Relaxed structures: Pmmn RuB2(001) on Cmcm YGe(001)

9 cells of RuB2(001) on 5 of YGe(001), with [100] along [310]; the film is strained by −1.2% and −3.3% in the plane and +1.1% along its normal. The learned potential PET-MAD placed the film on the substrate, for up to three pairs of terminations. DFT then relaxed up to 6 Å on each side of the interface, with the rest of the substrate held and the rest of the film rigid, and the same atoms of each slab alone.

The interface (108 B, 30 Ge, 54 Ru and 30 Y atoms), relaxed in r2SCAN+rVV10:
222
Lattice="6.4145 5.3425 0 -8.5527 10.6851 0 0 0 36" pbc="T T F"
Y 0.002 1.481 6.607
Ge 0.004 4.721 6.552
Ge 4.281 4.721 6.552
Y -2.136 6.823 6.607
Y 2.14 6.823 6.607
Ge -6.41 10.063 6.552
Ge -2.134 10.063 6.552
Ge 2.142 10.063 6.552
Y -4.275 12.166 6.607
Y 0.002 12.166 6.607
Y -2.136 3.929 8.553
Y 2.14 3.929 8.553
Ge -4.275 6.303 8.567
Ge 0.001 6.303 8.567
Ge 4.278 6.303 8.567
Y -4.274 9.272 8.553
Y 0.002 9.272 8.553
Ge -6.413 11.645 8.567
Ge -2.137 11.645 8.567
Y -2.136 14.614 8.553
Y 0.002 1.52 10.578
Ge 0 4.486 10.588
Ge 4.277 4.486 10.588
Y -2.136 6.862 10.578
Y 2.14 6.862 10.578
Ge -6.414 9.829 10.588
Ge -2.138 9.829 10.588
Ge 2.139 9.829 10.588
Y -4.274 12.205 10.578
Y 0.002 12.205 10.578
Ge -4.345 6.273 12.54
Y -4.296 9.236 12.512
Y -0.006 9.257 12.535
Y -2.081 3.898 12.597
Y 2.174 3.935 12.602
Ge 0.056 6.319 12.618
Ge 4.292 6.264 12.614
Ge -6.335 11.634 12.606
Ge -2.136 11.682 12.558
Y -2.129 14.617 12.607
Y -2.245 6.897 14.384
Ge -2.246 9.888 14.431
Y 0.143 1.697 14.519
Ge 0.048 4.718 14.539
Ge 2.217 9.838 14.504
Ge 4.344 4.473 14.576
Ge -6.375 9.862 14.56
Y -0.119 12.208 14.646
Y -4.111 12.167 14.706
Y 2.32 6.641 15.065
Y -0.165 9.119 16.098
Ge -4.463 5.991 16.505
Ge 4.618 7.549 16.566
Ge -6.138 11.275 16.578
Y -4.054 9.007 16.904
Y 2.835 3.396 17.045
Y -2.528 15.697 16.974
Y -1.352 5.157 17.071
Ge -1.861 11.076 17.548
Ge 1.003 7.086 17.656
Ru 3.576 6.496 18.645
Ru -4.212 11.728 18.618
Ru -0.685 2.863 18.663
Ru 1.377 4.797 18.73
Ru -3.539 6.485 18.696
Ru -1.353 8.261 18.656
Ru -6.381 10.036 18.678
Ru 0.8 10.096 18.678
Ru -2.102 13.513 18.662
B -4.104 13.818 19.318
B 1.301 2.705 19.425
B 3.41 4.469 19.405
B 5.569 6.191 19.42
B -3.346 8.459 19.449
B 3.773 8.5 19.445
B -4.42 9.757 19.446
B -6.2 12.088 19.392
B -0.567 4.889 19.505
B -1.575 6.244 19.471
B 0.579 8.105 19.539
B 2.76 9.807 19.454
B -1.174 10.233 19.527
B 0.917 12.082 19.472
B -0.118 13.389 19.453
B -1.937 15.556 19.462
B 1.675 6.705 19.607
B -2.276 11.58 19.56
B -0.094 2.172 20.596
B -1.217 3.576 20.608
B 1.997 3.991 20.602
B -2.982 5.771 20.62
B 4.156 5.755 20.576
B -4.075 7.184 20.627
B 3.092 7.193 20.621
B -0.84 7.534 20.608
B -1.95 8.948 20.6
B -5.83 9.329 20.618
B 1.341 9.376 20.622
B -6.928 10.749 20.579
B 0.223 10.764 20.628
B -3.705 11.087 20.591
B -4.797 12.511 20.552
B -1.531 12.892 20.612
B -2.676 14.269 20.563
B 0.877 5.408 20.661
Ru 1.833 2.014 21.499
Ru 3.956 3.786 21.463
Ru -1.043 5.59 21.531
Ru 6.087 5.564 21.493
Ru 1.103 7.398 21.527
Ru -3.881 9.143 21.513
Ru 3.263 9.137 21.517
Ru -1.733 10.908 21.519
Ru 0.393 12.711 21.525
Ru -0.666 2.903 22.693
Ru 1.462 4.697 22.695
Ru -3.524 6.476 22.7
Ru 3.608 6.476 22.691
Ru -1.385 8.251 22.692
Ru -6.372 10.037 22.691
Ru 0.756 10.04 22.701
Ru -4.231 11.812 22.679
Ru -2.098 13.592 22.686
B 1.276 2.724 23.561
B 3.414 4.505 23.561
B -0.479 4.879 23.562
B -1.575 6.286 23.561
B 5.552 6.286 23.561
B 1.659 6.66 23.562
B 0.563 8.067 23.561
B -3.33 8.441 23.562
B 3.797 8.441 23.562
B -4.426 9.848 23.561
B 2.701 9.848 23.561
B -1.192 10.221 23.562
B -2.288 11.628 23.561
B -6.181 12.002 23.562
B 0.946 12.002 23.562
B -0.149 13.409 23.561
B -4.043 13.783 23.562
B -1.905 15.564 23.562
B -0.123 2.205 24.684
B -1.218 3.614 24.686
B 2.015 3.986 24.684
B 0.92 5.395 24.686
B -2.974 5.766 24.684
B 4.154 5.766 24.684
B -4.069 7.176 24.686
B 3.058 7.176 24.686
B -0.836 7.547 24.684
B -1.931 8.957 24.686
B -5.825 9.328 24.684
B 1.303 9.328 24.684
B -6.92 10.737 24.686
B 0.208 10.737 24.686
B -3.686 11.109 24.684
B -4.782 12.518 24.686
B -1.548 12.89 24.684
B -2.643 14.299 24.686
Ru 1.823 2.02 25.549
Ru 3.961 3.801 25.549
Ru -1.028 5.582 25.549
Ru 6.099 5.582 25.549
Ru 1.11 7.362 25.549
Ru -3.879 9.143 25.549
Ru 3.248 9.143 25.549
Ru -1.741 10.924 25.549
Ru 0.397 12.705 25.549
Ru -0.668 2.911 26.734
Ru 1.47 4.692 26.734
Ru -3.519 6.473 26.734
Ru 3.608 6.473 26.734
Ru -1.381 8.254 26.734
Ru -6.37 10.034 26.734
Ru 0.757 10.034 26.734
Ru -4.232 11.815 26.734
Ru -2.094 13.596 26.734
B 1.265 2.736 27.626
B 3.404 4.516 27.626
B -0.465 4.866 27.626
B -1.586 6.297 27.626
B 5.542 6.297 27.626
B 1.673 6.647 27.626
B 0.553 8.078 27.626
B -3.316 8.428 27.626
B 3.811 8.428 27.626
B -4.436 9.859 27.626
B 2.691 9.859 27.626
B -1.178 10.209 27.626
B -2.298 11.64 27.626
B -6.167 11.99 27.626
B 0.96 11.99 27.626
B -0.16 13.421 27.626
B -4.029 13.77 27.626
B -1.891 15.551 27.626
B -0.156 2.253 28.791
B -1.182 3.564 28.787
B 1.982 4.034 28.791
B 0.957 5.345 28.787
B -3.007 5.815 28.791
B 4.12 5.815 28.791
B -4.032 7.125 28.787
B 3.095 7.125 28.787
B -0.869 7.596 28.791
B -1.894 8.906 28.787
B -5.858 9.377 28.791
B 1.27 9.377 28.791
B -6.883 10.687 28.787
B 0.244 10.687 28.787
B -3.72 11.157 28.791
B -4.745 12.468 28.787
B -1.581 12.938 28.791
B -2.607 14.249 28.787
Ru 1.827 2.018 29.483
Ru 3.965 3.799 29.483
Ru -1.024 5.58 29.483
Ru 6.103 5.58 29.483
Ru 1.114 7.361 29.483
Ru -3.875 9.142 29.483
Ru 3.252 9.142 29.483
Ru -1.737 10.922 29.483
Ru 0.402 12.703 29.483

The strained slab of Pmmn RuB2(001) alone (108 B and 54 Ru atoms), relaxed in r2SCAN+rVV10:
162
Lattice="6.4145 5.3425 0 -8.5527 10.6851 0 0 0 24" pbc="T T F"
Ru -0.64 2.901 6.616
Ru 1.498 4.682 6.616
Ru -3.491 6.463 6.616
Ru 3.636 6.463 6.616
Ru -1.353 8.243 6.616
Ru -6.342 10.024 6.616
Ru 0.785 10.024 6.616
Ru -4.204 11.805 6.616
Ru -2.065 13.586 6.616
B 1.332 2.676 7.327
B 3.47 4.456 7.327
B -0.474 4.906 7.327
B -1.519 6.237 7.327
B 5.608 6.237 7.327
B 1.665 6.687 7.327
B 0.619 8.018 7.327
B -3.325 8.468 7.327
B 3.803 8.468 7.327
B -4.37 9.799 7.327
B 2.757 9.799 7.327
B -1.186 10.249 7.327
B -2.232 11.58 7.327
B -6.175 12.03 7.327
B 0.952 12.03 7.327
B -0.094 13.361 7.327
B -4.037 13.811 7.327
B -1.899 15.591 7.327
B -0.084 2.191 8.492
B -1.197 3.611 8.493
B 2.054 3.972 8.492
B 0.942 5.391 8.493
B -2.935 5.753 8.492
B 4.193 5.753 8.492
B -4.048 7.172 8.493
B 3.08 7.172 8.493
B -0.796 7.534 8.492
B -1.909 8.953 8.493
B -5.785 9.314 8.492
B 1.342 9.314 8.492
B -6.899 10.734 8.493
B 0.229 10.734 8.493
B -3.647 11.095 8.492
B -4.76 12.515 8.493
B -1.509 12.876 8.492
B -2.622 14.295 8.493
Ru 1.854 2.01 9.37
Ru 3.992 3.791 9.37
Ru -0.997 5.572 9.37
Ru 6.131 5.572 9.37
Ru 1.142 7.353 9.37
Ru -3.847 9.134 9.37
Ru 3.28 9.134 9.37
Ru -1.709 10.915 9.37
Ru 0.429 12.695 9.37
Ru -0.64 2.901 10.568
Ru 1.498 4.682 10.568
Ru -3.491 6.462 10.568
Ru 3.636 6.462 10.568
Ru -1.353 8.243 10.568
Ru -6.342 10.024 10.568
Ru 0.785 10.024 10.568
Ru -4.204 11.805 10.568
Ru -2.066 13.586 10.568
B 1.307 2.714 11.437
B 3.445 4.495 11.437
B -0.449 4.869 11.439
B -1.544 6.276 11.437
B 5.583 6.276 11.437
B 1.689 6.649 11.439
B 0.594 8.056 11.437
B -3.3 8.43 11.439
B 3.827 8.43 11.439
B -4.395 9.837 11.437
B 2.732 9.837 11.437
B -1.162 10.211 11.439
B -2.257 11.618 11.437
B -6.151 11.992 11.439
B 0.977 11.992 11.439
B -0.119 13.399 11.437
B -4.013 13.773 11.439
B -1.874 15.554 11.439
B -0.092 2.195 12.561
B -1.187 3.604 12.562
B 2.046 3.975 12.561
B 0.951 5.385 12.562
B -2.943 5.756 12.561
B 4.184 5.756 12.561
B -4.038 7.165 12.562
B 3.089 7.165 12.562
B -0.805 7.537 12.561
B -1.9 8.946 12.562
B -5.794 9.318 12.561
B 1.333 9.318 12.561
B -6.889 10.727 12.562
B 0.238 10.727 12.562
B -3.656 11.099 12.561
B -4.751 12.508 12.562
B -1.518 12.88 12.561
B -2.613 14.289 12.562
Ru 1.853 2.01 13.425
Ru 3.991 3.79 13.425
Ru -0.998 5.571 13.425
Ru 6.129 5.571 13.425
Ru 1.14 7.352 13.425
Ru -3.849 9.133 13.425
Ru 3.279 9.133 13.425
Ru -1.711 10.914 13.425
Ru 0.428 12.695 13.425
Ru -0.638 2.901 14.611
Ru 1.5 4.682 14.611
Ru -3.489 6.462 14.611
Ru 3.638 6.462 14.611
Ru -1.351 8.243 14.611
Ru -6.34 10.024 14.611
Ru 0.788 10.024 14.611
Ru -4.202 11.805 14.611
Ru -2.063 13.586 14.611
B 1.296 2.725 15.502
B 3.434 4.506 15.502
B -0.435 4.856 15.502
B -1.555 6.287 15.502
B 5.572 6.287 15.502
B 1.703 6.637 15.502
B 0.583 8.068 15.502
B -3.286 8.418 15.502
B 3.842 8.418 15.502
B -4.406 9.849 15.502
B 2.721 9.849 15.502
B -1.148 10.198 15.502
B -2.268 11.63 15.502
B -6.137 11.979 15.502
B 0.991 11.979 15.502
B -0.13 13.41 15.502
B -3.999 13.76 15.502
B -1.86 15.541 15.502
B -0.126 2.243 16.668
B -1.151 3.553 16.663
B 2.013 4.024 16.668
B 0.987 5.334 16.663
B -2.976 5.805 16.668
B 4.151 5.805 16.668
B -4.002 7.115 16.663
B 3.125 7.115 16.663
B -0.838 7.585 16.668
B -1.864 8.896 16.663
B -5.827 9.366 16.668
B 1.3 9.366 16.668
B -6.853 10.677 16.663
B 0.274 10.677 16.663
B -3.689 11.147 16.668
B -4.715 12.458 16.663
B -1.551 12.928 16.668
B -2.577 14.239 16.663
Ru 1.857 2.008 17.36
Ru 3.996 3.789 17.36
Ru -0.993 5.569 17.36
Ru 6.134 5.569 17.36
Ru 1.145 7.35 17.36
Ru -3.844 9.131 17.36
Ru 3.283 9.131 17.36
Ru -1.706 10.912 17.36
Ru 0.432 12.693 17.36
